Relaxed surfaces of YCo5 (P6/mmm)

Miller indices refer to the conventional cell with roughly a = 4.9 Å, c = 4.0 Å. A slab's termination, or an adsorbate's site, needn't be the most stable one. Unless it was free, the lattice is the bulk crystal's, which may come from another functional.

A (10-10) slab (15 Co and 3 Y atoms, net moment 24.6 μB), relaxed in r2SCAN with the first 6 atoms held:
18
Lattice="3.8933 0 0 0 4.9501 0 0 0 26.7319" pbc="T T F"
Co 0 0 11.937
Co 1.947 1.238 12.651
Co 1.947 3.713 12.651
Co 0 2.475 13.366
Y 0 0 14.795
Co 1.947 2.475 14.795
Co 0 2.475 7.783
Co 1.947 1.227 8.366
Co 1.947 3.723 8.366
Co 0 0 8.906
Co 1.947 0 10.526
Y 0 2.475 10.485
Co 0 2.475 16.346
Co 1.947 1.25 16.92
Co 1.947 3.7 16.92
Co 0 0 17.684
Co 1.947 0 18.901
Y 0 2.475 19.062

A (11-21) slab (50 Co and 10 Y atoms, net moment 81 μB), relaxed in r2SCAN with the first 14 atoms held:
60
Lattice="8.5739 0 0 0 9.2269 0 0 0 25.7436" pbc="T T F"
Co 0 2.341 11.827
Co 4.287 6.954 11.827
Co 1.429 0.698 12.872
Y 4.287 0.698 12.872
Co 7.145 0.698 12.872
Co 2.143 3.005 12.872
Co 6.43 3.005 12.872
Y 0 5.311 12.872
Co 2.858 5.311 12.872
Co 5.716 5.311 12.872
Co 2.143 7.618 12.872
Co 6.43 7.618 12.872
Co 4.287 3.669 13.916
Co 0 8.282 13.916
Co 0 8.994 7.88
Y 0 2.676 8.573
Y 4.287 7.243 8.66
Co 2.102 0.367 8.754
Co 6.471 0.367 8.754
Co 3.021 2.701 8.781
Co 5.553 2.701 8.781
Co 2.256 4.94 8.798
Co 6.318 4.94 8.798
Co 1.338 7.28 8.778
Co 7.236 7.28 8.778
Co 4.287 0.946 9.684
Co 0 5.603 9.706
Co 1.328 3.97 10.75
Co 7.246 3.97 10.75
Co 2.158 6.286 10.749
Co 6.416 6.286 10.749
Y 0 8.635 10.746
Co 2.152 1.689 10.766
Co 6.421 1.689 10.766
Y 4.287 3.973 10.831
Co 2.877 8.59 10.778
Co 5.697 8.59 10.778
Y 0 2.037 14.912
Co 2.959 2.039 14.994
Co 5.614 2.039 14.994
Co 2.134 4.321 14.977
Co 6.439 4.321 14.977
Co 1.41 6.646 14.965
Y 4.287 6.601 14.997
Co 7.164 6.646 14.965
Co 2.129 8.95 14.995
Co 6.445 8.95 14.995
Co 4.287 0.406 16.038
Co 0 5.064 16.06
Co 2.031 1.069 16.946
Co 6.543 1.069 16.946
Co 1.266 3.308 16.962
Co 7.307 3.308 16.962
Co 2.185 5.642 16.99
Co 6.389 5.642 16.99
Co 2.949 7.956 16.965
Co 5.625 7.956 16.965
Y 0 7.993 17.084
Y 4.287 3.334 17.171
Co 4.287 6.242 17.864

A (11-20) slab (25 Co and 5 Y atoms, net moment 40.7 μB), relaxed in r2SCAN with the first 12 atoms held:
30
Lattice="3.8933 0 0 0 8.5739 0 0 0 26.4378" pbc="T T F"
Co 1.947 2.143 11.363
Co 1.947 6.43 11.363
Y 0 0 12.6
Co 0 2.858 12.6
Co 1.947 4.287 12.6
Co 0 5.716 12.6
Co 1.947 2.143 13.838
Co 1.947 6.43 13.838
Co 1.947 0 15.075
Co 0 1.429 15.075
Y 0 4.287 15.075
Co 0 7.145 15.075
Y 0 0 7.643
Co 0 2.937 7.82
Co 1.947 4.287 7.757
Co 0 5.637 7.82
Co 1.947 2.066 8.784
Co 1.947 6.508 8.784
Co 1.947 0 10.088
Co 0 1.45 10.068
Y 0 4.287 10.125
Co 0 7.123 10.068
Co 1.947 2.085 16.337
Co 1.947 6.489 16.337
Co 1.947 4.287 17.498
Y 0 0 17.606
Co 0 2.961 17.579
Co 0 5.613 17.579
Co 1.947 2.218 18.649
Co 1.947 6.356 18.649

A (20-21) slab (60 Co and 12 Y atoms, net moment 98.3 μB), relaxed in r2SCAN with the first 26 atoms held:
72
Lattice="4.9501 0 0 0 17.7774 0 0 0 26.5662" pbc="T T F"
Y 0 6.821 11.405
Y 2.475 15.71 11.405
Co 0 2.032 12.031
Co 2.475 10.921 12.031
Co 1.238 4.082 12.344
Co 3.713 4.082 12.344
Co 2.475 8.526 12.344
Co 1.238 12.971 12.344
Co 3.713 12.971 12.344
Co 0 17.415 12.344
Co 2.475 6.132 12.657
Co 0 15.021 12.657
Y 2.475 1.343 13.283
Y 0 10.232 13.283
Co 0 5.443 13.909
Co 2.475 14.331 13.909
Co 0 3.048 14.222
Co 1.238 7.493 14.222
Co 3.713 7.493 14.222
Co 2.475 11.937 14.222
Co 1.238 16.381 14.222
Co 3.713 16.381 14.222
Co 0 0.654 14.535
Co 2.475 9.543 14.535
Y 2.475 4.754 15.161
Y 0 13.642 15.161
Y 0 0.104 7.785
Co 0 12.971 8.42
Co 2.475 3.967 8.481
Co 1.261 15.036 8.634
Co 3.689 15.036 8.634
Co 2.475 1.617 8.72
Co 1.221 6.103 8.679
Co 3.729 6.103 8.679
Co 0 10.628 8.691
Co 0 8.123 9.011
Co 2.475 17.029 9.003
Y 0 3.445 9.519
Y 2.475 12.327 9.497
Co 2.475 7.619 9.983
Co 0 16.433 10.028
Co 1.229 0.665 10.506
Co 3.721 0.665 10.506
Co 2.475 5.165 10.483
Co 1.25 9.574 10.452
Co 3.7 9.574 10.452
Co 0 14.05 10.482
Co 2.475 2.733 10.785
Co 0 11.63 10.781
Co 0 8.841 15.781
Co 2.475 17.723 15.785
Co 1.225 2.001 16.114
Co 3.725 2.001 16.114
Co 0 6.41 16.083
Co 1.246 10.909 16.06
Co 3.704 10.909 16.06
Co 2.475 15.302 16.084
Co 2.475 12.919 16.538
Co 0 3.956 16.584
Y 2.475 8.13 17.047
Y 0 17.025 17.069
Co 2.475 3.452 17.555
Co 0 12.323 17.563
Co 0 9.957 17.846
Co 2.475 0.947 17.875
Co 1.254 5.472 17.887
Co 3.696 5.472 17.887
Co 1.214 14.316 17.932
Co 3.736 14.316 17.932
Co 0 7.608 18.086
Co 2.475 16.381 18.146
Y 2.475 11.471 18.781

A (30-31) slab (80 Co and 16 Y atoms, net moment 131.8 μB), relaxed in r2SCAN with the first 46 atoms held:
96
Lattice="4.9501 0 0 0 24.8835 0 0 0 26.0318" pbc="T T F"
Co 0 2.67 11.004
Co 1.238 4.744 11.004
Co 3.713 4.744 11.004
Co 2.475 6.817 11.004
Y 0 10.965 11.004
Co 2.475 15.112 11.004
Co 1.238 17.186 11.004
Co 3.713 17.186 11.004
Co 0 19.259 11.004
Y 2.475 23.406 11.004
Co 0 0.35 11.674
Co 2.475 12.792 11.674
Y 2.475 2.178 12.345
Co 0 6.325 12.345
Co 1.238 8.399 12.345
Co 3.713 8.399 12.345
Co 2.475 10.472 12.345
Y 0 14.62 12.345
Co 2.475 18.767 12.345
Co 1.238 20.84 12.345
Co 3.713 20.84 12.345
Co 0 22.914 12.345
Co 0 4.005 13.016
Co 2.475 16.447 13.016
Co 0 1.685 13.687
Y 2.475 5.833 13.687
Co 0 9.98 13.687
Co 1.238 12.054 13.687
Co 3.713 12.054 13.687
Co 2.475 14.127 13.687
Y 0 18.274 13.687
Co 2.475 22.422 13.687
Co 1.238 24.495 13.687
Co 3.713 24.495 13.687
Co 0 7.66 14.357
Co 2.475 20.102 14.357
Co 2.475 1.193 15.028
Co 1.238 3.267 15.028
Co 3.713 3.267 15.028
Co 0 5.34 15.028
Y 2.475 9.488 15.028
Co 0 13.635 15.028
Co 1.238 15.708 15.028
Co 3.713 15.708 15.028
Co 2.475 17.782 15.028
Y 0 21.929 15.028
Co 2.475 1.858 7.841
Y 0 3.701 8.375
Co 1.224 9.861 8.442
Co 3.726 9.861 8.442
Y 2.475 16.092 8.437
Co 1.255 22.272 8.419
Co 3.695 22.272 8.419
Co 2.475 24.314 8.428
Co 0 11.9 8.458
Co 2.475 7.732 8.551
Co 0 20.152 8.562
Co 2.475 5.44 9.083
Co 0 17.849 9.108
Co 2.475 11.568 9.478
Co 0 23.965 9.468
Co 1.209 1.092 9.643
Co 3.741 1.092 9.643
Y 0 7.327 9.635
Co 1.241 13.568 9.624
Co 3.709 13.568 9.624
Y 2.475 19.755 9.636
Co 2.475 3.168 9.708
Co 0 15.559 9.753
Co 2.475 9.184 10.36
Co 0 21.623 10.358
Co 0 11.268 15.672
Co 2.475 23.712 15.674
Co 2.475 4.893 16.279
Co 0 17.284 16.323
Y 0 0.697 16.396
Co 1.234 6.884 16.408
Co 3.716 6.884 16.408
Y 2.475 13.126 16.397
Co 1.266 19.36 16.389
Co 3.684 19.36 16.389
Co 0 8.884 16.554
Co 2.475 21.371 16.564
Co 2.475 2.604 16.924
Co 0 15.012 16.949
Co 2.475 0.3 17.47
Co 0 12.72 17.481
Y 0 4.36 17.595
Co 2.475 8.553 17.573
Co 1.251 10.591 17.59
Co 3.699 10.591 17.59
Co 0 21.022 17.604
Co 1.22 23.064 17.613
Co 3.73 23.064 17.613
Y 2.475 16.751 17.657
Co 0 18.594 18.191

A (10-11) slab (20 Co and 4 Y atoms, net moment 33 μB), relaxed in r2SCAN with the first 8 atoms held:
24
Lattice="4.9501 0 0 2.4751 5.791 0 0 0 25.8678" pbc="T T F"
Co 2.475 3.926 11.012
Co 4.95 0.502 11.493
Co 1.238 2.339 12.454
Co 3.713 2.339 12.454
Y 4.95 5.235 12.454
Co 2.475 4.177 13.414
Co 4.95 0.753 13.895
Co 4.95 3.119 14.375
Co 4.95 4.712 7.795
Co 2.475 1.453 8.296
Co 2.475 3.775 8.491
Co 3.697 5.536 9.536
Co 6.203 5.536 9.536
Y 4.95 2.641 9.603
Co 2.475 1.532 10.601
Y 2.475 2.103 15.34
Co 3.72 4.941 15.325
Co 6.18 4.941 15.325
Co 4.95 0.884 16.364
Co 4.95 3.401 16.845
Co 2.475 0.047 17.178
Co 1.28 1.866 18.028
Co 3.67 1.866 18.028
Y 2.475 4.629 18.173

A (21-30) slab (35 Co and 7 Y atoms, net moment 58 μB), relaxed in r2SCAN with the first 15 atoms held:
42
Lattice="3.8933 0 0 0 13.0968 0 0 0 26.1021" pbc="T T F"
Co 1.947 5.145 11.161
Co 1.947 11.694 11.161
Co 0 3.742 11.431
Y 0 0.935 11.971
Co 1.947 7.484 11.971
Co 0 11.226 12.511
Co 1.947 3.274 12.781
Co 1.947 9.823 12.781
Co 0 8.419 13.051
Y 0 5.613 13.591
Co 1.947 12.161 13.591
Co 0 2.806 14.131
Co 1.947 1.403 14.401
Co 1.947 7.952 14.401
Co 0 0 14.671
Co 0 10.19 7.773
Co 1.947 2.303 8.064
Co 1.947 8.878 8.099
Co 0 7.571 8.412
Y 0 4.608 8.662
Co 1.947 11.225 8.698
Co 0 1.726 9.254
Co 1.947 0.387 9.534
Co 1.947 6.868 9.484
Co 0 12.195 9.636
Co 1.947 2.822 10.31
Y 0 9.388 10.372
Co 0 6.565 10.855
Co 1.947 3.711 15.208
Y 0 10.321 15.224
Co 0 7.488 15.713
Co 1.947 6.143 15.991
Co 1.947 12.684 16.042
Co 0 4.648 16.324
Co 1.947 8.428 16.911
Y 0 1.857 16.957
Co 0 12.036 17.418
Co 1.947 4.338 17.481
Co 1.947 10.685 17.637
Co 0 9.403 17.779
Y 0 6.618 18.305
Co 1.947 12.927 18.333

A (21-31) slab (35 Co and 7 Y atoms, net moment 57.7 μB), relaxed in r2SCAN with the first 14 atoms held:
42
Lattice="6.2977 0 0 2.8683 8.7697 0 0 0 25.2729" pbc="T T F"
Co 4.583 2.289 10.891
Co 2.407 1.273 11.141
Co 2.638 3.624 11.639
Co 4.072 8.009 11.639
Y 7.221 8.009 11.639
Co 2.868 5.976 12.138
Co 6.99 4.959 12.387
Co 4.814 3.942 12.636
Co 3.61 1.909 13.135
Y 6.759 1.909 13.135
Co 5.044 6.294 13.135
Co 5.275 8.645 13.634
Co 3.099 7.629 13.883
Co 7.221 6.612 14.132
Co 4.841 6.604 7.79
Co 2.49 5.799 8.024
Co 6.56 4.808 8.258
Y 2.417 2.75 8.637
Co 6.936 7.13 8.646
Co 5.474 2.776 8.765
Co 4.464 0.603 9.208
Co 5.087 8.469 9.328
Co 2.871 7.524 9.49
Co 6.609 0.972 10.119
Co 7.959 5.353 10.115
Y 4.762 5.431 10.173
Co 6.786 3.33 10.595
Co 4.606 0.126 14.643
Y 2.894 4.611 14.627
Co 6.045 4.576 14.633
Co 4.851 2.485 15.142
Co 2.691 1.503 15.354
Co 0.507 0.441 15.591
Co 6.944 2.835 16.114
Y 5.312 7.173 16.274
Co 8.502 7.207 16.262
Co 7.323 5.071 16.633
Co 5.007 4.252 16.796
Co 2.835 3.264 17.038
Co 1.718 1.22 17.404
Y 4.854 1.137 17.514
Co 3.069 5.489 17.608

A (21-32) slab (45 Co and 9 Y atoms, net moment 74 μB), relaxed in r2SCAN with the first 18 atoms held:
54
Lattice="6.2977 0 0 1.484 10.5343 0 0 0 26.0931" pbc="T T F"
Co 5.375 9.986 11.386
Co 1.715 0.478 11.594
Co 5.606 5.745 11.594
Co 5.836 1.504 11.801
Y 1.484 3.556 12.216
Co 4.633 3.556 12.216
Co 3.429 5.608 12.631
Co 3.66 1.367 12.839
Co 1.253 6.634 12.839
Co 5.375 7.66 13.047
Co 4.172 9.712 13.462
Y 7.32 9.712 13.462
Co 1.484 1.23 13.877
Co 5.606 2.256 14.084
Co 3.199 7.523 14.084
Co 3.429 3.282 14.292
Co 2.226 5.334 14.707
Y 5.375 5.334 14.707
Co 1.994 1.971 7.808
Co 6.101 3.109 7.947
Co 3.607 8.37 7.872
Co 3.92 3.97 8.231
Y 5.884 6.22 8.442
Co 2.809 6.243 8.596
Co 1.539 8.346 8.91
Co 1.722 3.952 9.052
Co 5.51 9.106 9.143
Co 3.336 10.265 9.153
Co 0.722 1.726 9.742
Y 3.878 1.679 9.737
Co 5.776 3.852 10.085
Co 3.638 4.873 10.348
Co 7.505 10.161 10.322
Co 1.461 5.878 10.516
Co 6.578 7.938 10.942
Y 3.396 7.991 10.932
Co 7.326 7.312 15.205
Co 1.295 3.151 15.295
Co 5.127 8.416 15.381
Co 2.985 9.395 15.576
Y 3.468 0.96 15.912
Co 0.292 0.95 15.976
Co 5.467 3.009 16.381
Co 7.111 9.233 16.614
Co 3.202 4.068 16.651
Co 0.949 5.135 16.67
Y 3.013 7.052 17.335
Co 6.134 7.133 17.251
Co 4.96 9.356 17.545
Co 5.119 4.982 17.621
Co 2.744 10.217 17.717
Co 5.246 0.632 17.917
Co 4.142 2.664 18.198
Y 1.1 2.732 18.264
